Relaxed point defects in AgNaAl2O4 (P-3m1)

Each is one defect in a periodic cell, named by the atoms that it adds and removes. Nearby atoms may have rearranged, and its site needn't be the most stable one. Unless it was free, the lattice is the bulk crystal's, which may come from another functional.

Al in place of one O atom (Ag12Al25Na12O47, charge -1, atomic moments summing to 1.4 μB), loosely relaxed in r2SCAN+rVV10:
96
Lattice="8.5956 4.9627 0 0 9.9254 0 0 0 11.3779" pbc="T T T"
Ag 1.432 2.541 0
Ag 4.321 2.502 0.002
Ag 2.862 5.014 0.005
Ag 5.788 4.951 0.021
Ag 0.001 5.097 0.035
Ag 4.273 7.473 0.001
Ag 7.159 7.506 0
Ag 2.8 9.914 0.021
Ag 5.736 9.983 0.007
Al 0.003 8.234 1.385
O 1.427 2.487 2.148
O 7.166 7.453 2.147
O 4.323 2.5 2.153
O 2.848 4.991 2.17
O 5.739 4.96 2.218
O 4.271 7.462 2.155
O 2.854 9.923 2.219
O 5.747 9.956 2.169
O -0.001 4.985 2.263
O 1.33 7.484 2.39
O 7.266 12.449 2.387
Al 2.879 1.672 3.063
Al 1.434 4.145 3.103
Al 4.282 4.154 3.09
Al 2.867 6.624 3.128
Al 5.716 6.635 3.063
Al 8.594 6.698 3.121
Al 4.312 9.116 3.091
Al 7.161 9.107 3.102
Al 5.726 11.587 3.127
Al 7.092 4.151 3.322
Al 1.501 9.112 3.325
Al 0.001 6.536 3.364
O 1.399 0.856 4.094
O 0 3.304 4.128
O 2.858 3.306 4.084
O 4.296 5.813 4.103
O 7.197 5.818 4.094
O 5.737 8.27 4.084
O 4.299 10.775 4.103
O 5.676 3.319 4.174
O 1.462 5.763 4.201
O 2.919 8.285 4.177
O 7.132 10.727 4.199
O 8.593 13.29 4.305
Na 0 0.1 5.742
Na 1.446 2.502 5.711
Na 4.259 2.492 5.708
Na 0 4.895 5.737
Na 2.892 4.944 5.71
Na 5.681 5.017 5.721
Na 1.491 7.435 5.75
Na 4.337 7.456 5.708
Na 7.151 7.466 5.711
Na 5.704 9.909 5.71
Na 2.915 9.98 5.722
Na 7.104 12.398 5.75
O 7.133 4.2 7.18
O 0 6.578 7.153
O 2.941 6.594 7.234
O 1.464 9.163 7.179
O 5.655 11.557 7.237
O 0.001 1.732 7.274
O 2.856 1.684 7.301
O 1.456 4.134 7.282
O 4.295 4.137 7.287
O 5.741 6.647 7.298
O 4.303 9.101 7.287
O 7.139 9.099 7.283
Al 0.001 8.301 8.149
Al 5.72 3.329 8.239
Al 1.434 5.79 8.227
Al 2.878 8.292 8.238
Al 7.164 10.755 8.229
Al 1.433 0.845 8.278
Al 0 3.331 8.316
Al 2.867 3.325 8.32
Al 4.304 5.805 8.31
Al 7.162 5.809 8.278
Al 5.73 8.287 8.32
Al 4.294 10.767 8.313
O 1.432 7.461 8.966
O 7.167 12.425 8.972
O 0 0.005 9.089
O 4.303 2.498 9.246
O 0 4.989 9.18
O 2.867 4.984 9.236
O 5.735 4.97 9.213
O 4.293 7.461 9.243
O 2.86 9.933 9.213
O 5.731 9.946 9.239
O 1.433 2.504 9.254
O 7.162 7.468 9.254
Ag 1.443 7.452 11.051
Ag 7.15 12.411 11.062
Ag 8.592 5.11 11.279

Al in place of one O atom (Ag12Al25Na12O47, charge +2, atomic moments summing to 0.7 μB), loosely relaxed in r2SCAN+rVV10:
96
Lattice="8.5956 4.9627 0 0 9.9254 0 0 0 11.3779" pbc="T T T"
Ag 2.925 4.891 0.004
Ag 0.001 5.045 0.014
Ag 4.382 7.399 0
Ag 2.812 9.87 -0.001
Ag 5.674 9.861 0.004
Ag 4.209 12.351 -0.001
Al 0.027 8.09 1.219
O 1.42 2.48 2.105
O 5.741 4.929 2.137
O 2.852 4.978 2.122
O 4.283 7.439 2.113
O 7.179 7.446 2.105
O 2.854 9.889 2.141
O 5.746 9.941 2.117
O 4.315 12.399 2.109
O 0.003 4.991 2.181
O 1.365 7.474 2.233
O 7.246 12.439 2.202
Al 5.727 6.617 3.029
Al 2.872 11.578 3.03
Al 0.001 1.789 3.119
Al 1.444 4.141 3.071
Al 4.27 4.129 3.062
Al 2.901 6.59 3.107
Al 4.328 9.091 3.065
Al 7.157 9.105 3.068
Al 5.697 11.552 3.102
Al 7.034 4.113 3.24
Al 0.004 6.528 3.287
Al 1.568 9.075 3.258
O 1.367 0.812 3.992
O 7.231 5.775 3.986
O 0.001 3.337 4.098
O 2.853 3.289 4.052
O 1.46 5.785 4.134
O 4.323 5.778 4.068
O 2.919 8.243 4.128
O 5.748 8.256 4.051
O 4.278 10.741 4.067
O 7.137 10.753 4.125
O 5.685 13.203 4.114
O 8.593 13.311 4.092
Na 1.443 2.493 5.725
Na 4.268 2.48 5.72
Na 2.879 4.95 5.72
Na 5.692 4.993 5.735
Na 8.592 5.02 5.727
Na 1.468 7.441 5.75
Na 4.331 7.443 5.721
Na 7.152 7.457 5.725
Na 5.719 9.915 5.721
Na 8.594 9.877 5.746
Na 2.906 9.96 5.739
Na 7.123 12.405 5.746
O 7.149 4.181 7.246
O 1.443 9.149 7.241
O 8.589 11.564 7.22
O 2.858 1.674 7.334
O 1.442 4.141 7.322
O 4.293 4.139 7.326
O 2.91 6.606 7.283
O 5.736 6.636 7.333
O 8.593 6.669 7.307
O 4.302 9.104 7.327
O 7.148 9.104 7.325
O 5.685 11.57 7.289
Al 8.593 13.271 8.235
Al 1.424 0.844 8.313
Al 2.863 3.322 8.34
Al 5.724 3.326 8.276
Al 1.427 5.8 8.264
Al 4.301 5.801 8.331
Al 7.167 5.807 8.313
Al 2.868 8.289 8.27
Al 5.729 8.285 8.341
Al 8.594 8.293 8.337
Al 4.29 10.765 8.335
Al 7.165 10.764 8.27
O 1.42 7.471 9.083
O 7.171 12.432 9.102
O 8.593 4.983 9.202
O 1.428 2.5 9.289
O 4.303 2.492 9.289
O 2.861 4.986 9.281
O 5.74 4.964 9.269
O 4.287 7.454 9.286
O 7.163 7.462 9.29
O 2.85 9.925 9.271
O 5.73 9.948 9.287
O 8.594 9.96 9.255
Ag 1.701 7.267 11.11
Ag 6.902 12.252 11.135
Ag 1.41 2.521 11.37
Ag 5.774 4.92 11.375
Ag 8.589 5.093 11.367
Ag 7.185 7.492 11.371

Al in place of one O atom (Ag12Al25Na12O47, charge +4, atomic moments summing to 0.7 μB), relaxed in r2SCAN+rVV10:
96
Lattice="8.5956 4.9627 0 0 9.9254 0 0 0 11.3779" pbc="T T T"
Ag 4.253 2.558 0
Ag 2.818 5.04 0.006
Ag 5.637 9.929 0.006
Ag 8.505 9.927 -0.001
Ag 8.594 4.963 0.058
Al 2.809 8.308 1.24
O 1.377 2.474 2.105
O 4.25 2.476 2.099
O 2.833 5.01 2.129
O 5.706 4.965 2.098
O 4.177 7.515 2.106
O 7.149 7.466 2.099
O 5.673 9.931 2.13
O 8.577 9.971 2.099
O 7.142 12.459 2.103
O 1.503 7.539 2.178
O 2.819 9.82 2.181
Al 4.238 4.13 3.047
Al 5.736 6.615 3.036
Al 7.138 9.154 3.047
Al 2.833 1.7 3.059
Al 6.988 4.073 3.149
Al 1.404 4.179 3.055
Al 5.679 11.583 3.055
Al 8.541 11.585 3.059
Al 2.862 6.533 3.248
Al 8.563 6.801 3.15
Al 4.369 9.145 3.25
Al 1.502 9.06 3.396
O 7.233 5.75 3.921
O 1.337 0.828 3.985
O 2.808 3.323 4.047
O 7.122 10.796 4.047
O 8.549 13.317 3.984
O 5.652 3.3 4.082
O 1.38 5.833 4.084
O 4.328 5.794 4.064
O 5.742 8.245 4.065
O 8.565 8.345 4.082
O 4.236 10.778 4.086
O 2.9 8.251 4.199
Na 1.414 2.53 5.745
Na 4.264 2.507 5.741
Na 2.834 4.931 5.745
Na 5.686 4.964 5.748
Na 8.516 5.009 5.745
Na 7.14 7.483 5.748
Na 8.557 9.943 5.741
Na 5.743 9.969 5.746
Na 7.112 12.4 5.745
Na 1.382 7.408 5.78
Na 4.326 7.428 5.76
Na 2.872 9.988 5.78
O 1.391 9.122 7.231
O 2.836 1.706 7.316
O 4.271 4.144 7.348
O 7.117 4.14 7.316
O 1.4 4.151 7.35
O 2.85 6.601 7.271
O 5.735 6.615 7.316
O 8.569 6.655 7.315
O 4.305 9.12 7.271
O 7.142 9.118 7.348
O 5.702 11.601 7.35
O 8.537 11.58 7.317
Al 2.844 8.284 8.224
Al 1.39 0.844 8.279
Al 5.701 3.324 8.344
Al 1.407 5.796 8.301
Al 4.274 5.793 8.301
Al 7.146 5.8 8.335
Al 5.716 8.291 8.301
Al 8.568 8.289 8.344
Al 4.28 10.772 8.3
Al 8.561 13.263 8.28
Al 2.837 3.327 8.351
Al 7.133 10.768 8.351
O 1.423 7.471 9.142
O 2.837 9.92 9.14
O 8.585 4.969 9.234
O 4.261 7.466 9.174
O 1.406 2.488 9.306
O 4.262 2.491 9.309
O 2.838 4.999 9.298
O 5.708 4.984 9.298
O 7.134 7.454 9.298
O 5.685 9.931 9.299
O 8.57 9.951 9.309
O 7.144 12.427 9.306
Ag 4.494 7.33 11.193
Ag 1.14 7.388 11.166
Ag 2.763 10.211 11.164
Ag 1.376 2.566 11.377
Ag 5.766 4.933 11.369
Ag 7.205 7.429 11.37
Ag 7.063 12.414 11.377

Al in place of one Na atom (Ag12Al25Na11O48, charge +2), loosely relaxed in r2SCAN+rVV10:
96
Lattice="8.5956 4.9627 0 0 9.9254 0 0 0 11.3779" pbc="T T T"
O 0.001 4.913 2.083
O 2.866 4.962 2.097
O 4.257 7.468 2.086
O 5.732 9.925 2.098
O 4.342 12.431 2.083
O 0.001 0 2.186
O 1.443 2.418 2.162
O 5.779 5.001 2.16
O 7.155 7.382 2.16
O 1.375 7.467 2.161
O 2.817 9.964 2.161
O 7.222 12.429 2.161
Al 0.001 6.535 3.029
Al 5.662 6.656 3.032
Al 2.939 11.62 3.029
Al 0 1.648 3.12
Al 1.439 4.111 3.053
Al 7.168 4.139 3.119
Al 4.317 4.153 3.053
Al 2.841 6.624 3.053
Al 1.428 9.101 3.12
Al 4.28 9.116 3.053
Al 7.158 9.073 3.053
Al 5.756 11.587 3.053
O 7.175 10.736 4.05
O 0.002 3.309 4.069
O 2.885 3.306 4.05
O 1.422 5.774 4.051
O 4.29 5.807 4.051
O 2.866 8.271 4.069
O 5.712 8.27 4.051
O 4.307 10.77 4.051
O 5.731 13.233 4.069
O 1.301 0.752 4.312
O 7.29 5.716 4.308
O -0.001 8.424 4.311
Al 0.002 0.001 5.682
Na 4.298 2.481 5.687
Na 1.477 2.556 5.683
Na 0 4.962 5.686
Na 2.866 4.962 5.687
Na 5.643 4.962 5.684
Na 1.477 7.369 5.683
Na 4.298 7.444 5.687
Na 7.12 7.519 5.683
Na 2.952 9.926 5.683
Na 5.731 9.925 5.688
Na 7.119 12.331 5.683
O 7.3 4.215 7.05
O 0.001 1.505 7.057
O 1.298 9.176 7.052
O 2.866 1.654 7.301
O 4.291 4.116 7.32
O 1.421 4.151 7.319
O 0 6.616 7.299
O 2.885 6.619 7.319
O 5.73 6.617 7.3
O 4.305 9.079 7.319
O 7.175 9.114 7.32
O 5.71 11.582 7.319
Al 1.428 0.824 8.247
Al 7.169 5.787 8.247
Al 0 8.277 8.246
Al 2.84 3.302 8.316
Al 0 3.387 8.339
Al 1.439 5.814 8.316
Al 4.315 5.771 8.316
Al 2.936 8.229 8.34
Al 5.755 8.265 8.317
Al 4.28 10.733 8.316
Al 7.156 10.778 8.316
Al 5.66 13.191 8.342
O 0 -0.001 9.177
O 1.375 2.457 9.208
O 5.78 4.923 9.206
O 7.22 7.421 9.207
O 1.441 7.505 9.207
O 2.816 9.886 9.207
O 7.155 12.469 9.207
O 4.255 2.456 9.284
O 0 5.011 9.283
O 2.865 4.962 9.273
O 4.34 7.419 9.284
O 5.731 9.925 9.274
Ag 0 -0.001 11.37
Ag 1.424 2.466 11.373
Ag 0 4.963 11.372
Ag 2.865 4.962 11.375
Ag 5.746 4.963 11.372
Ag 4.298 7.444 11.375
Ag 7.17 7.431 11.372
Ag 1.426 7.456 11.372
Ag 2.851 9.925 11.372
Ag 5.731 9.927 11.375
Ag 4.299 12.406 11.374
Ag 7.172 12.422 11.372

Al in place of one Ag atom (Ag11Al25Na12O48, charge +2), loosely relaxed in r2SCAN+rVV10:
96
Lattice="8.5956 4.9627 0 0 9.9254 0 0 0 11.3779" pbc="T T T"
Al 0.001 0 -0.001
Ag 1.413 2.449 -0.001
Ag 4.297 2.482 -0.001
Ag 8.594 9.925 -0.001
Ag 7.182 12.44 -0.001
O 0.001 0 1.809
O 1.429 2.483 2.065
O 4.297 2.481 2.084
O 0.001 4.965 2.086
O 2.866 4.963 2.086
O 5.731 4.96 2.069
O 1.438 7.445 2.069
O 4.3 7.444 2.088
O 7.166 7.447 2.07
O 2.866 9.922 2.069
O 5.731 9.927 2.086
O 7.161 12.41 2.065
Al 0 1.683 3.017
Al 2.867 1.655 3.031
Al 1.434 4.145 3.044
Al 4.29 4.133 3.044
Al 7.139 4.123 3.016
Al 0.002 6.616 3.031
Al 2.875 6.613 3.045
Al 5.728 6.62 3.032
Al 1.457 9.085 3.016
Al 4.307 9.094 3.045
Al 7.163 9.108 3.044
Al 5.723 11.575 3.044
O 1.392 0.805 3.974
O 0.001 3.308 4.038
O 2.854 3.299 4.041
O 5.732 3.309 4.037
O 1.431 5.805 4.042
O 4.312 5.784 4.044
O 7.204 5.767 3.974
O 0 8.319 3.974
O 2.864 8.274 4.04
O 5.744 8.264 4.044
O 4.284 10.748 4.041
O 7.167 10.77 4.041
Na 0 0.001 5.688
Na 1.427 2.472 5.688
Na 4.298 2.482 5.688
Na 0.001 4.964 5.688
Na 2.865 4.963 5.688
Na 5.743 4.963 5.688
Na 4.298 7.445 5.688
Na 7.169 7.435 5.688
Na 1.427 7.455 5.688
Na 2.854 9.927 5.688
Na 5.731 9.927 5.688
Na 7.169 12.418 5.688
O 2.864 1.656 7.338
O 1.43 4.12 7.334
O 4.312 4.142 7.334
O 2.852 6.626 7.333
O 5.733 6.617 7.336
O 4.284 9.106 7.332
O 7.165 9.084 7.333
O 5.743 11.591 7.335
O 8.595 11.582 7.338
O 0.001 1.608 7.402
O 7.204 4.159 7.402
O 1.392 9.123 7.4
Al 2.873 3.315 8.332
Al 5.729 3.31 8.345
Al 1.433 5.781 8.332
Al 4.29 5.796 8.331
Al 2.867 8.271 8.344
Al 5.722 8.277 8.331
Al 8.594 8.274 8.344
Al 7.163 10.743 8.332
Al 4.306 10.758 8.332
Al 1.457 0.841 8.359
Al 7.14 5.805 8.358
Al 0.001 8.245 8.36
O 1.435 2.48 9.31
O 4.299 2.484 9.292
O -0.001 4.961 9.291
O 2.865 4.963 9.289
O 5.73 4.968 9.307
O 1.43 7.442 9.306
O 4.296 7.446 9.286
O 7.159 7.444 9.306
O 2.866 9.93 9.307
O 5.73 9.927 9.289
O 7.166 12.407 9.31
O 0 0 9.568
Ag 2.864 4.958 11.376
Ag 5.761 4.965 11.376
Ag 4.297 7.444 11.376
Ag 7.176 7.419 11.376
Ag 1.419 7.469 11.376
Ag 2.836 9.925 11.376
Ag 5.732 9.931 11.376

Al in place of one Ag atom (Ag11Al25Na12O48, charge +1, atomic moments summing to 0.7 μB), relaxed in r2SCAN+rVV10:
96
Lattice="8.5956 4.9627 0 0 9.9254 0 0 0 11.3779" pbc="T T T"
Ag 1.414 2.45 -0.001
Ag 4.298 2.481 -0.001
Ag 2.865 4.962 -0.001
Ag 5.765 4.963 -0.001
Ag 4.298 7.444 -0.001
Ag 5.731 9.925 -0.001
Ag 7.181 12.44 -0.001
O 0.001 0.001 1.901
O 1.434 2.486 2.088
O 4.297 2.481 2.094
O 0.001 4.965 2.094
O 2.866 4.963 2.096
O 5.727 4.962 2.088
O 1.437 7.442 2.088
O 4.3 7.444 2.095
O 7.163 7.449 2.088
O 2.87 9.925 2.087
O 5.732 9.926 2.096
O 7.161 12.405 2.088
Al 0 1.667 3.023
Al 2.867 1.655 3.041
Al 1.432 4.141 3.049
Al 4.296 4.134 3.049
Al 7.153 4.131 3.023
Al 0.001 6.616 3.04
Al 2.87 6.617 3.049
Al 5.73 6.618 3.041
Al 1.444 9.093 3.022
Al 4.301 9.096 3.049
Al 7.165 9.103 3.05
Al 5.727 11.579 3.049
O 1.404 0.811 4.006
O 5.734 3.311 4.05
O 7.193 5.774 4.007
O 0.001 8.305 4.006
O 0.001 3.306 4.05
O 2.86 3.304 4.052
O 1.432 5.798 4.053
O 4.306 5.788 4.052
O 2.863 8.274 4.05
O 5.737 8.267 4.052
O 4.291 10.751 4.053
O 7.165 10.761 4.052
Na 0.001 0.001 5.688
Na 1.428 2.474 5.688
Na 4.298 2.483 5.688
Na 0 4.963 5.688
Na 2.866 4.963 5.688
Na 5.74 4.964 5.688
Na 4.298 7.445 5.688
Na 7.168 7.437 5.688
Na 1.428 7.453 5.688
Na 2.856 9.926 5.688
Na 5.731 9.926 5.688
Na 7.168 12.416 5.688
O 2.863 1.654 7.325
O 1.431 4.129 7.323
O 4.305 4.139 7.324
O 0 6.621 7.325
O 2.859 6.622 7.323
O 5.733 6.616 7.325
O 4.291 9.102 7.323
O 7.165 9.092 7.324
O 5.736 11.586 7.323
O 0 1.622 7.369
O 7.192 4.153 7.369
O 1.404 9.116 7.369
Al 0 3.311 8.335
Al 2.869 3.31 8.326
Al 5.73 3.309 8.335
Al 1.432 5.787 8.326
Al 4.295 5.794 8.326
Al 2.867 8.271 8.335
Al 5.726 8.273 8.326
Al 7.164 10.75 8.326
Al 4.301 10.757 8.326
Al 1.443 0.835 8.352
Al 7.153 5.797 8.353
Al 0 8.26 8.352
O 1.436 2.485 9.288
O 4.299 2.483 9.282
O 0 4.963 9.281
O 2.865 4.964 9.279
O 5.726 4.965 9.288
O 1.433 7.441 9.288
O 4.296 7.446 9.281
O 7.159 7.448 9.288
O 2.869 9.928 9.287
O 5.73 9.926 9.279
O 7.162 12.404 9.288
O 0 0.001 9.474
Al 0 0.001 11.376
Ag 0 4.963 11.377
Ag 7.18 7.416 11.377
Ag 1.415 7.473 11.377
Ag 2.832 9.927 11.376

One Na vacancy (Ag23Al46Na22O92, charge -1), relaxed in r2SCAN+rVV10:
183
Lattice="11.4608 4.9627 0 -2.8652 4.9627 -11.3779 -4.2978 12.4067 0" pbc="T T T"
Ag -2.863 9.929 -11.366
Ag 2.865 9.925 -11.376
Ag -4.296 12.408 -11.367
Ag -1.43 12.408 -11.376
Ag 1.436 12.407 -11.371
Ag 4.301 12.404 -11.366
Ag 0.001 14.888 -11.375
Ag 2.866 14.89 -11.361
Ag 5.731 14.889 -11.356
Ag 1.431 17.37 -11.376
Ag 4.296 17.37 -11.367
O 1.43 7.445 -9.274
O 4.29 7.441 -9.27
O -1.437 7.46 -9.29
O -2.868 9.933 -9.261
O 0 9.929 -9.266
O 2.86 9.926 -9.265
O 5.716 9.919 -9.291
O 8.593 9.928 -9.306
O -4.297 12.408 -9.262
O -1.431 12.409 -9.266
O 1.434 12.407 -9.26
O 4.296 12.409 -9.261
O 7.162 12.423 -9.283
O -5.72 14.885 -9.292
O -2.86 14.887 -9.272
O 0.003 14.888 -9.265
O 2.867 14.889 -9.254
O 5.728 14.894 -9.253
O -4.289 17.363 -9.295
O -1.431 17.369 -9.272
O 1.431 17.367 -9.266
O 4.298 17.369 -9.263
O 2.851 19.846 -9.292
Al -1.449 4.146 -8.32
Al -2.867 6.601 -8.317
Al -0.011 6.613 -8.337
Al 2.86 6.616 -8.319
Al -1.436 9.094 -8.318
Al 1.429 9.095 -8.316
Al 4.301 9.099 -8.321
Al 7.175 9.108 -8.32
Al -2.866 11.582 -8.313
Al -0.001 11.579 -8.315
Al 2.869 11.577 -8.312
Al 5.738 11.575 -8.33
Al -4.303 14.069 -8.321
Al -1.434 14.064 -8.318
Al 1.434 14.062 -8.313
Al 4.302 14.06 -8.307
Al 7.164 14.057 -8.312
Al -2.873 16.546 -8.325
Al -0.002 16.545 -8.318
Al 2.865 16.549 -8.312
Al 5.731 16.549 -8.308
Al 1.434 19.03 -8.322
Al 4.296 19.036 -8.334
O -1.422 5.798 -7.375
O 8.593 8.26 -7.375
O 7.149 10.758 -7.372
O 1.425 5.787 -7.321
O -2.865 8.268 -7.318
O -0.006 8.267 -7.318
O 2.862 8.268 -7.313
O 5.73 8.273 -7.323
O 4.302 10.747 -7.314
O -4.297 10.757 -7.305
O -1.433 10.754 -7.31
O 1.432 10.75 -7.308
O -2.865 13.239 -7.313
O 0.001 13.236 -7.309
O 2.867 13.233 -7.303
O 5.735 13.231 -7.309
O -4.302 15.72 -7.325
O -1.435 15.716 -7.315
O 1.432 15.718 -7.308
O 4.297 15.721 -7.303
O -0.004 18.197 -7.313
O 2.863 18.206 -7.316
O 5.729 18.208 -7.316
Na -0.134 4.97 -5.691
Na 2.843 4.963 -5.689
Na -1.499 7.324 -5.688
Na 1.421 7.434 -5.691
Na 4.321 7.452 -5.687
Na 7.226 7.564 -5.689
Na 9.958 7.566 -5.69
Na -2.873 9.905 -5.689
Na -0.014 9.899 -5.689
Na 2.887 9.915 -5.687
Na 5.866 9.923 -5.688
Na 7.234 12.277 -5.686
Na -4.31 12.433 -5.692
Na -1.438 12.405 -5.691
Na 1.434 12.398 -5.688
Na 4.326 12.388 -5.686
Na -2.892 14.901 -5.691
Na -0.001 14.899 -5.69
Na 2.866 14.892 -5.687
Na 5.738 14.872 -5.688
Na 1.444 17.392 -5.687
Na 4.299 17.4 -5.692
O 1.429 4.14 -4.063
O 4.299 4.137 -4.068
O 0.001 6.616 -4.055
O 2.87 6.619 -4.064
O 5.737 6.621 -4.058
O 8.595 6.621 -4.058
O -1.432 9.09 -4.063
O 1.436 9.096 -4.065
O 4.306 9.1 -4.056
O -2.866 11.576 -4.076
O 0 11.577 -4.071
O 2.867 11.578 -4.064
O 5.735 11.574 -4.052
O 7.163 14.05 -4.064
O -4.303 14.065 -4.067
O -1.434 14.062 -4.074
O 1.431 14.06 -4.069
O 4.296 14.056 -4.067
O 2.865 16.542 -4.067
O 5.729 16.54 -4.073
O -1.418 4.13 -4.005
O 7.152 9.091 -4.002
O 8.598 11.591 -4.002
Al 2.861 3.311 -3.064
Al -1.444 5.781 -3.058
Al 1.43 5.79 -3.056
Al 4.302 5.793 -3.059
Al 7.166 5.795 -3.057
Al -0.001 8.265 -3.057
Al 2.871 8.272 -3.058
Al 8.598 8.288 -3.06
Al -1.433 10.746 -3.067
Al 1.435 10.749 -3.062
Al 4.306 10.749 -3.053
Al 7.18 10.742 -3.056
Al -2.87 13.235 -3.07
Al -0.002 13.233 -3.065
Al 2.867 13.231 -3.061
Al 5.736 13.227 -3.058
Al 1.433 15.716 -3.061
Al 4.298 15.713 -3.066
Al 7.162 15.709 -3.071
Al 5.728 18.201 -3.065
Al -0.008 3.314 -3.047
Al -2.863 8.259 -3.046
Al 5.741 8.276 -3.04
O 1.434 2.478 -2.115
O 0.014 4.97 -2.087
O 2.87 4.962 -2.111
O 5.73 4.958 -2.109
O 8.597 4.955 -2.116
O -1.418 7.449 -2.087
O 1.441 7.447 -2.108
O 4.301 7.443 -2.102
O 7.167 7.429 -2.086
O 10.029 7.428 -2.093
O -2.866 9.926 -2.116
O 0.002 9.928 -2.113
O 2.865 9.927 -2.107
O 5.722 9.932 -2.082
O 8.599 9.924 -2.071
O -4.297 12.401 -2.124
O -1.435 12.405 -2.123
O 1.43 12.406 -2.114
O 4.293 12.409 -2.107
O 7.153 12.412 -2.087
O -0.002 14.887 -2.117
O 2.864 14.886 -2.113
O 5.729 14.888 -2.118
Ag 1.43 2.484 -0.01
Ag 4.295 2.482 -0.006
Ag 2.867 4.963 0
Ag 8.594 4.96 -0.011
Ag 10.029 7.444 0.001
Ag -2.865 9.926 -0.012
Ag -0.001 9.925 -0.003
Ag -4.299 12.406 -0.021
Ag -1.434 12.406 -0.016
Ag 1.431 12.407 -0.003
Ag 2.863 14.887 -0.002
Ag 5.727 14.888 -0.013
